Relaxed structures: Ir(111) on LaScO3(010) (orthorhombic perovskite structure)

The metal film is strained to fit the substrate, and the learned potential PET-MAD placed it. DFT then relaxed the substrate's upper half and the film's two nearest planes, with the rest of the film rigid.

The substrate's slab alone (24 La, 72 O and 24 Sc atoms), relaxed in r2SCAN+rVV10:
120
Lattice="5.6646 5.7757 0 -11.3291 5.7757 0 0 0 35.8912" pbc="T T F"
Sc -2.924 2.979 5.5
Sc 2.74 2.979 5.5
Sc -2.924 8.755 5.5
O 1.393 1.767 5.837
O -4.271 7.543 5.837
O 1.393 7.543 5.837
O -3.883 4.508 5.894
O 1.782 4.508 5.894
O -3.883 10.283 5.894
O -2.118 2.675 7.278
O -7.783 8.45 7.278
O -2.118 8.45 7.278
La -5.485 3.242 7.424
La 0.179 3.242 7.424
La -8.633 6.034 7.429
La -2.969 6.034 7.429
La 2.696 6.034 7.429
La -5.485 9.017 7.424
O -6.37 5.476 7.501
O -0.705 5.476 7.501
O 4.959 5.476 7.501
O 1.191 1.709 8.992
O -4.006 4.567 9.017
O 1.659 4.567 9.017
O -4.473 7.485 8.992
O 1.191 7.485 8.992
O -4.006 10.343 9.017
Sc -5.719 5.791 9.402
Sc -0.055 5.791 9.402
Sc 5.61 5.791 9.402
Sc -2.798 2.889 9.463
Sc -8.463 8.665 9.463
Sc -2.798 8.665 9.463
O -1.674 1.208 9.883
O -6.839 4.072 9.923
O -1.174 4.072 9.923
O -7.339 6.984 9.883
O -1.674 6.984 9.883
O -6.839 9.847 9.923
O -3.376 3.058 11.447
O 2.289 3.058 11.447
O -3.375 8.834 11.447
La -0.055 2.636 11.471
La -8.449 5.53 11.47
La -2.785 5.53 11.47
La 2.88 5.53 11.47
O -10.779 5.961 11.461
O -5.114 5.961 11.461
O 0.55 5.961 11.461
La -5.719 8.411 11.471
La -0.055 8.411 11.471
O -1.675 1.18 13.063
O -6.822 4.068 13.063
O -1.158 4.068 13.063
O -7.339 6.956 13.063
O -1.675 6.956 13.063
O -6.822 9.844 13.063
Sc 0 0 13.481
Sc -2.832 2.888 13.481
Sc 2.832 2.888 13.481
Sc -5.665 5.776 13.481
Sc 0 5.776 13.481
Sc -2.832 8.664 13.481
O 1.153 1.713 13.89
O -3.986 4.601 13.873
O 1.678 4.601 13.873
O -4.512 7.488 13.89
O 1.153 7.489 13.89
O -3.986 10.376 13.873
O -2.284 2.701 15.498
La -5.62 3.132 15.486
La 0.045 3.132 15.486
O -6.207 5.603 15.512
O -0.543 5.603 15.512
O 5.122 5.603 15.512
La -8.552 6.025 15.483
La -2.887 6.025 15.483
La 2.777 6.025 15.483
O -7.949 8.477 15.498
O -2.284 8.477 15.498
La -5.62 8.907 15.486
O -4.008 4.589 17.029
O 1.657 4.589 17.029
O -4.008 10.365 17.029
O 1.157 1.677 17.072
O -4.507 7.453 17.072
O 1.157 7.453 17.072
Sc -11.295 5.772 17.495
Sc -5.63 5.772 17.495
Sc 0.034 5.772 17.495
Sc -2.889 2.871 17.555
Sc 2.776 2.871 17.555
Sc -2.889 8.647 17.555
O -6.84 4.096 17.941
O -1.175 4.096 17.941
O -6.84 9.871 17.941
O -1.641 1.177 17.966
O -7.306 6.953 17.966
O -1.641 6.953 17.966
La -0.139 2.628 19.528
O -3.539 3.187 19.455
O 2.125 3.187 19.455
La -8.317 5.421 19.533
La -2.653 5.421 19.533
La 3.012 5.421 19.533
La -5.803 8.404 19.528
La -0.139 8.404 19.528
O -3.54 8.962 19.455
O -10.615 5.987 19.678
O -4.951 5.987 19.678
O 0.714 5.987 19.678
O -1.438 1.119 21.12
O -6.716 4.155 21.062
O -1.052 4.155 21.062
O -7.102 6.895 21.12
O -1.438 6.895 21.12
O -6.716 9.931 21.062
Sc -5.756 5.683 21.456
Sc -0.092 5.683 21.456
Sc 5.573 5.683 21.456

The strained film alone (60 Ir atoms), relaxed in r2SCAN+rVV10:
60
Lattice="5.6646 5.7757 0 -11.3291 5.7757 0 0 0 35.8912" pbc="T T F"
Ir 0.617 1.398 23.85
Ir -2.026 2.168 23.85
Ir -4.669 2.938 23.85
Ir 2.506 3.323 23.85
Ir -0.138 4.093 23.85
Ir -2.781 4.864 23.85
Ir 4.394 5.249 23.85
Ir -5.425 5.634 23.85
Ir 1.75 6.019 23.85
Ir -8.068 6.404 23.85
Ir -0.893 6.789 23.85
Ir -3.537 7.559 23.85
Ir -6.18 8.329 23.85
Ir -1.648 9.484 23.85
Ir -4.292 10.254 23.85
Ir -0.912 1.023 26.006
Ir 0.976 2.948 26.006
Ir -1.668 3.719 26.006
Ir -4.311 4.489 26.006
Ir 2.864 4.874 26.006
Ir -6.955 5.259 26.006
Ir 0.22 5.644 26.006
Ir -9.598 6.029 26.006
Ir -2.423 6.414 26.006
Ir -5.066 7.184 26.006
Ir 2.109 7.569 26.006
Ir -7.71 7.954 26.006
Ir -0.535 8.339 26.006
Ir -3.178 9.109 26.006
Ir -5.822 9.879 26.006
Ir -0.554 2.569 28.171
Ir -3.197 3.339 28.171
Ir -5.841 4.109 28.171
Ir 1.334 4.494 28.171
Ir -8.484 4.879 28.171
Ir -1.309 5.264 28.171
Ir -3.953 6.034 28.171
Ir 3.222 6.419 28.171
Ir -6.596 6.804 28.171
Ir 0.579 7.189 28.171
Ir -9.24 7.574 28.171
Ir -2.065 7.959 28.171
Ir -4.708 8.729 28.171
Ir -7.351 9.499 28.171
Ir -5.463 11.425 28.171
Ir 0.579 1.413 30.385
Ir -2.065 2.184 30.385
Ir -4.708 2.954 30.385
Ir 2.467 3.339 30.385
Ir -0.176 4.109 30.385
Ir -2.82 4.879 30.385
Ir 4.355 5.264 30.385
Ir -5.463 5.649 30.385
Ir 1.712 6.034 30.385
Ir -8.107 6.419 30.385
Ir -0.932 6.804 30.385
Ir -3.575 7.574 30.385
Ir -6.219 8.344 30.385
Ir -1.687 9.499 30.385
Ir -4.33 10.27 30.385
